Relaxed point defects in Bi12SnO20 (I23)

Each is one defect in a periodic cell, named by the atoms that it adds and removes. Nearby atoms may have rearranged, and its site needn't be the most stable one. Unless it was free, the lattice is the bulk crystal's, which may come from another functional.

Cr in place of one Sn atom (Bi24CrO40Sn, charge +2), loosely relaxed in r2SCAN:
66
Lattice="0 0 -10.2597 0 10.2597 0 10.2597 0 0" pbc="T T T"
O 6.489 2.583 -10.182
O 3.77 7.68 -10.179
Bi 1.837 3.334 -10.017
Bi 8.422 6.925 -10.018
O 9.302 0.953 -9.314
O 0.953 9.307 -9.304
O 2.536 5.065 -8.914
O 7.725 5.191 -8.915
Bi 3.334 0.244 -8.425
Bi 5.311 3.321 -8.421
Bi 4.949 6.942 -8.421
Bi 6.927 10.016 -8.421
O 2.07 2.07 -8.193
O 8.192 8.192 -8.192
O 5.065 1.347 -7.724
O 10.18 3.765 -7.685
O 0.082 6.491 -7.681
O 5.193 8.917 -7.723
O 7.11 3.152 -7.111
O 3.151 7.109 -7.109
Bi 0.245 1.836 -6.929
Bi 8.427 4.946 -6.941
Bi 1.84 5.312 -6.939
Bi 10.019 8.42 -6.926
O 7.681 0.083 -6.493
O 2.578 10.18 -6.496
O 3.994 3.993 -6.268
O 6.273 6.277 -6.271
Bi 6.943 1.841 -5.315
Bi 3.319 8.426 -5.315
O 1.346 2.535 -5.197
O 8.915 7.725 -5.191
O 8.919 2.535 -5.071
Sn 5.135 5.135 -5.127
O 1.344 7.727 -5.071
Bi 3.321 1.841 -4.95
Bi 6.939 8.422 -4.948
O 6.279 3.992 -3.99
O 3.991 6.273 -3.985
O 2.582 0.082 -3.77
O 7.682 10.18 -3.768
Bi 10.019 1.84 -3.335
Bi 1.841 4.947 -3.318
Bi 8.422 5.315 -3.322
Bi 0.242 8.422 -3.336
O 3.153 3.151 -3.152
O 7.109 7.109 -3.152
O 0.084 3.768 -2.579
O 10.18 6.495 -2.579
O 5.192 1.346 -2.537
O 5.071 8.915 -2.537
O 8.193 2.069 -2.07
O 2.069 8.193 -2.069
Bi 6.926 0.243 -1.841
Bi 4.949 3.319 -1.835
Bi 5.313 6.939 -1.839
Bi 3.336 10.019 -1.842
O 7.724 5.07 -1.347
O 2.537 5.194 -1.344
O 0.953 0.951 -0.957
O 9.311 9.302 -0.955
Bi 8.419 3.335 -0.244
Bi 1.84 6.928 -0.243
O 3.767 2.58 -0.081
O 6.493 7.679 -0.08
Cr 0 10.258 -0.002

Cr in place of one Sn atom (Bi24CrO40Sn, charge +1, atomic moments summing to 0.9 μB), relaxed in r2SCAN:
66
Lattice="0 0 -10.2597 0 10.2597 0 10.2597 0 0" pbc="T T T"
O 6.491 2.584 -10.174
O 3.768 7.679 -10.17
Bi 1.817 3.304 -10.046
Bi 8.442 6.956 -10.048
O 9.246 0.974 -9.294
O 1.01 9.285 -9.289
O 2.527 5.05 -8.916
O 7.733 5.206 -8.918
Bi 3.302 0.221 -8.438
Bi 5.3 3.313 -8.423
Bi 4.96 6.949 -8.422
Bi 6.959 10.041 -8.434
O 2.055 2.058 -8.206
O 8.208 8.205 -8.206
O 5.05 1.344 -7.738
O 10.168 3.762 -7.686
O 0.093 6.494 -7.682
O 5.207 8.92 -7.737
O 7.099 3.16 -7.101
O 3.161 7.1 -7.099
Bi 0.216 1.819 -6.962
Bi 8.425 4.957 -6.953
Bi 10.048 8.437 -6.958
Bi 1.84 5.301 -6.95
O 7.681 0.092 -6.492
O 2.578 10.171 -6.496
O 3.995 3.993 -6.266
O 6.272 6.277 -6.268
Bi 6.951 1.841 -5.302
Bi 3.31 8.426 -5.303
O 1.341 2.518 -5.214
O 8.92 7.74 -5.207
O 8.924 2.52 -5.053
Sn 5.134 5.134 -5.128
O 1.339 7.742 -5.054
Bi 3.313 1.84 -4.962
Bi 6.948 8.421 -4.96
O 6.277 3.993 -3.991
O 3.993 6.273 -3.986
O 2.582 0.09 -3.771
O 7.681 10.17 -3.768
Bi 10.048 1.823 -3.301
Bi 1.842 4.959 -3.307
Bi 8.42 5.304 -3.312
Bi 0.213 8.44 -3.301
O 3.161 3.159 -3.163
O 7.1 7.102 -3.163
O 0.096 3.766 -2.578
O 10.168 6.497 -2.577
O 5.207 1.342 -2.525
O 5.056 8.918 -2.524
O 8.208 2.057 -2.057
O 2.055 8.205 -2.056
Bi 6.957 0.22 -1.827
Bi 4.958 3.312 -1.835
Bi 5.303 6.947 -1.838
Bi 3.305 10.042 -1.829
O 7.731 5.055 -1.346
O 2.53 5.208 -1.342
O 1.01 0.976 -0.973
O 9.255 9.282 -0.972
Bi 8.44 3.306 -0.215
Bi 1.82 6.958 -0.214
O 3.765 2.58 -0.09
O 6.495 7.679 -0.09
Cr 0.001 0 -0.002

Cr in place of one Sn atom (Bi48CrO80Sn3, atomic moments summing to 1.8 μB), relaxed in r2SCAN:
132
Lattice="-10.2597 -10.2597 0 -10.2597 0 -10.2597 0 -10.2597 -10.2597" pbc="T T T"
O -18.512 -18.513 -18.513
O -12.269 -12.27 -18.511
Bi -10.433 -12.063 -17.252
Bi -10.09 -8.461 -17.257
O -7.69 -10.371 -16.762
O -12.832 -10.151 -16.761
O -16.53 -16.53 -16.531
O -14.25 -14.251 -16.529
O -11.608 -12.787 -15.505
O -8.913 -7.734 -15.506
Sn -15.39 -15.391 -15.392
O -8.906 -12.785 -15.293
O -11.617 -7.734 -15.293
Bi -13.573 -12.106 -15.244
Bi -6.95 -8.415 -15.247
O -14.251 -16.527 -14.253
O -16.527 -14.252 -14.253
O -12.857 -10.373 -14.03
O -7.662 -10.15 -14.031
Bi -12.105 -15.245 -13.573
Bi -10.414 -8.449 -13.551
Bi -8.416 -5.274 -13.572
O -13.455 -13.456 -13.455
Bi -10.107 -12.07 -13.547
O -7.066 -7.065 -13.456
O -10.371 -14.029 -12.857
O -10.149 -6.49 -12.858
O -10.151 -16.76 -12.831
O -15.507 -11.609 -12.787
O -5.229 -11.614 -12.787
O -15.291 -8.908 -12.787
O -5.013 -8.913 -12.786
O -10.37 -3.759 -12.829
O -12.271 -18.51 -12.271
O -18.509 -12.271 -12.271
O -8.316 -12.205 -12.204
O -12.204 -8.316 -12.205
Bi -15.247 -13.573 -12.107
Bi -17.254 -10.434 -12.062
Bi -6.972 -10.415 -12.071
Bi -13.547 -10.106 -12.071
Bi -3.266 -10.086 -12.061
Bi -5.275 -6.949 -12.107
O -12.787 -15.506 -11.61
O -7.733 -15.291 -11.616
O -12.788 -5.229 -11.616
O -7.735 -5.013 -11.61
O -11.4 -11.4 -11.401
O -9.12 -9.121 -11.4
Bi -12.061 -17.253 -10.435
Bi -8.45 -13.55 -10.414
O -14.032 -12.859 -10.372
O -3.76 -12.831 -10.37
O -16.76 -7.689 -10.371
O -6.488 -7.662 -10.372
Bi -12.071 -6.97 -10.414
Bi -8.46 -3.265 -10.435
Sn -10.26 -10.26 -10.261
O -16.761 -12.833 -10.151
O -14.031 -7.66 -10.151
O -3.76 -7.687 -10.152
Bi -8.46 -17.256 -10.089
Bi -12.072 -13.548 -10.106
O -6.491 -12.86 -10.149
Bi -8.449 -6.973 -10.108
Bi -12.061 -3.266 -10.087
O -1.024 -9.235 -9.232
O -9.226 -1.021 -9.233
O -9.121 -11.399 -9.122
O -11.398 -9.121 -9.123
O -7.732 -15.507 -8.911
O -12.788 -15.293 -8.906
O -7.733 -5.23 -8.907
O -12.789 -5.015 -8.91
Bi -3.267 -10.435 -8.458
Bi -17.256 -10.089 -8.46
Bi -5.275 -13.573 -8.415
Bi -13.551 -10.413 -8.448
Bi -6.972 -10.108 -8.449
Bi -15.247 -6.949 -8.415
Bi -4.972 -6.949 -8.42
Bi -5.289 -3.313 -8.421
O -12.205 -12.204 -8.316
O -8.317 -8.318 -8.317
O -10.372 -16.762 -7.691
O -10.148 -14.033 -7.662
O -15.292 -11.617 -7.731
O -5.015 -11.611 -7.732
O -15.505 -8.911 -7.731
O -5.229 -8.906 -7.732
O -10.373 -6.49 -7.663
O -10.15 -3.761 -7.688
O -7.065 -13.456 -7.066
O -13.456 -7.067 -7.065
O -3.182 -7.081 -7.08
O -7.079 -3.182 -7.08
Bi -10.413 -12.073 -6.97
Bi -10.109 -8.45 -6.973
Bi -8.413 -15.247 -6.949
Bi -12.107 -5.277 -6.948
Bi -1.841 -5.292 -6.949
Bi -8.419 -4.971 -6.95
O -7.663 -10.373 -6.49
O -12.859 -10.147 -6.49
O -6.27 -6.27 -6.271
O -3.99 -3.991 -6.27
Bi -6.948 -12.106 -5.275
Bi -13.574 -8.414 -5.275
Bi -3.315 -8.421 -5.29
Bi -6.948 -1.84 -5.291
O -11.613 -12.787 -5.228
O -8.908 -7.733 -5.229
Sn -5.13 -5.13 -5.131
O -8.911 -12.785 -5.015
Bi -6.95 -8.42 -4.972
O -11.611 -7.734 -5.016
Bi -3.312 -1.841 -4.97
O -3.991 -6.269 -3.993
O -6.268 -3.991 -3.993
O -12.83 -10.372 -3.758
O -7.689 -10.15 -3.759
Bi -10.088 -12.06 -3.263
Bi -10.434 -8.459 -3.266
Bi -8.421 -5.289 -3.312
Bi -1.839 -4.97 -3.313
O -7.08 -7.079 -3.182
O -3.182 -3.182 -3.181
Bi -5.29 -6.949 -1.841
Bi -4.971 -3.313 -1.841
O -9.233 -9.228 -1.027
O -1.022 -1.031 -1.026
Cr -10.258 -10.259 -0.001
